Relaxed surfaces of ScAgIn (P-62m)

Miller indices refer to the conventional cell with roughly a = 7.3 Å, c = 4.2 Å. A slab's termination, or an adsorbate's site, needn't be the most stable one. Unless it was free, the lattice is the bulk crystal's, which may come from another functional.

A (10-11) slab (18 Ag, 18 In and 18 Sc atoms), relaxed in r2SCAN with the first 20 atoms held:
54
Lattice="8.3409 0 0 2.3627 12.795 0 0 0 25.6775" pbc="T T F"
Ag 7.25 5.414 11.043
Ag 4.261 11.812 11.043
Sc 5.002 0.617 11.253
Sc 2.013 7.014 11.253
Ag 8.088 0.817 11.905
Ag 5.099 7.214 11.905
In 6.533 3.052 12.24
In 3.544 9.45 12.24
In 2.363 1.104 12.839
Sc 1.043 3.928 12.839
In 7.715 7.501 12.839
Sc 6.395 10.326 12.839
In 3.544 5.553 13.438
In 8.896 11.95 13.438
Ag 4.261 2.926 13.773
Ag 9.613 9.324 13.773
Sc 6.395 5.164 14.425
Sc 3.406 11.562 14.425
Ag 4.261 0.121 14.635
Ag 1.272 6.518 14.635
In 9.261 9.093 8.231
Sc 5.164 12.632 8.196
Ag 5.66 4.585 8.31
Sc 8.043 6.324 8.272
In 4.381 2.216 8.492
Ag 2.625 6.724 8.501
Ag 8.123 12.592 8.642
In 2.426 12.479 8.999
In 5.27 7.127 9.079
Sc 3.659 9.601 9.208
Sc 7.319 2.526 9.453
In 1.354 4.421 9.683
In 6.503 10.564 9.651
Ag 2.057 1.822 10.135
Ag 7.57 8.185 10.284
Sc 4.128 4.142 10.865
Sc 9.356 10.499 10.939
Sc 4.389 8.141 14.705
Sc 7.171 1.684 14.863
Ag 1.819 1.676 15.462
Ag 7.41 8.15 15.482
In 6.036 10.406 15.896
In 8.833 3.989 15.999
Sc 8.954 10.899 16.245
Sc 3.24 5.292 16.394
In 4.24 2.541 16.568
In 2.134 8.133 16.857
Ag 3.529 10.399 17.037
Ag 6.191 4.353 17.112
In 0.26 0.206 17.265
In 5.394 7.158 17.329
Ag 5.974 0.681 17.423
Sc 8.244 6.401 17.445
Sc 5.502 12.753 17.426

A (0001) slab (9 Ag, 9 In and 9 Sc atoms), relaxed in r2SCAN with the first 9 atoms held:
27
Lattice="7.0614 0 0 -3.5307 6.1153 0 0 0 25.9982" pbc="T T F"
In 0 0 11.889
Sc 3.944 0 11.889
Sc 1.559 2.7 11.889
Sc -1.972 3.416 11.889
Ag 1.694 0 14.109
Ag -0.847 1.467 14.109
In 3.531 2.038 14.109
In 0 4.077 14.109
Ag 2.683 4.648 14.109
In 0 0 6.994
Sc 4.155 0 7.756
Sc 1.453 2.517 7.756
Sc -2.078 3.598 7.756
Ag 1.649 0 9.555
Ag -0.825 1.428 9.555
Ag 2.706 4.687 9.555
In 3.531 2.038 9.742
In 0 4.077 9.742
In 0 0 16.256
Sc 3.94 0 16.38
Sc 1.561 2.703 16.38
Sc -1.97 3.412 16.38
Ag 1.714 0 18.376
Ag -0.857 1.485 18.376
Ag 2.674 4.631 18.376
In 3.531 2.038 18.7
In 0 4.077 18.7

A (11-22) slab (18 Ag, 18 In and 18 Sc atoms), relaxed in r2SCAN with the first 22 atoms held:
54
Lattice="8.3409 0 0 0 12.2306 0 0 0 26.7846" pbc="T T F"
Sc 5.002 0 11.208
Sc 4.032 3.416 11.818
Sc 4.032 8.815 11.818
Ag 8.088 0 11.89
Ag 7.25 4.648 12.417
Ag 7.25 7.583 12.417
In 2.363 0 12.868
In 6.533 2.038 12.868
In 6.533 10.192 12.868
Sc 2.013 6.115 13.087
Sc 1.043 2.7 13.697
Sc 1.043 9.531 13.697
Ag 5.099 6.115 13.769
Ag 4.261 1.467 14.296
Ag 4.261 10.763 14.296
In 3.544 4.077 14.747
In 7.715 6.115 14.747
In 3.544 8.154 14.747
Sc 7.365 0 14.967
Ag 2.11 0 15.649
Sc 6.395 3.416 15.576
Sc 6.395 8.815 15.576
Sc 2.716 0 8.077
Ag 5.698 0 8.402
Ag 5.393 4.708 8.782
Ag 5.393 7.523 8.782
In 8.321 0 8.995
In 4.207 2.292 8.971
In 4.207 9.939 8.971
Sc 7.893 6.115 9.678
Sc 7.024 2.586 10.012
Sc 7.024 9.645 10.012
Ag 2.775 6.115 10.191
Ag 1.99 1.434 10.492
Ag 1.99 10.797 10.492
In 1.189 3.986 10.845
In 1.189 8.244 10.845
In 5.307 6.115 11.098
Ag 1.303 4.709 16.277
Ag 1.303 7.522 16.277
Sc 4.296 6.115 16.629
In 4.682 0 16.8
In 0.532 1.965 16.803
In 0.532 10.266 16.803
Sc 3.387 2.757 17.333
Ag 7.096 6.115 17.321
Sc 3.387 9.474 17.333
Ag 6.309 1.912 17.979
Ag 6.309 10.319 17.979
Sc 0.085 4.17 18.755
Sc 0.085 8.061 18.755
In 5.41 4.443 18.916
In 5.41 7.788 18.916
In 2.45 6.115 18.95
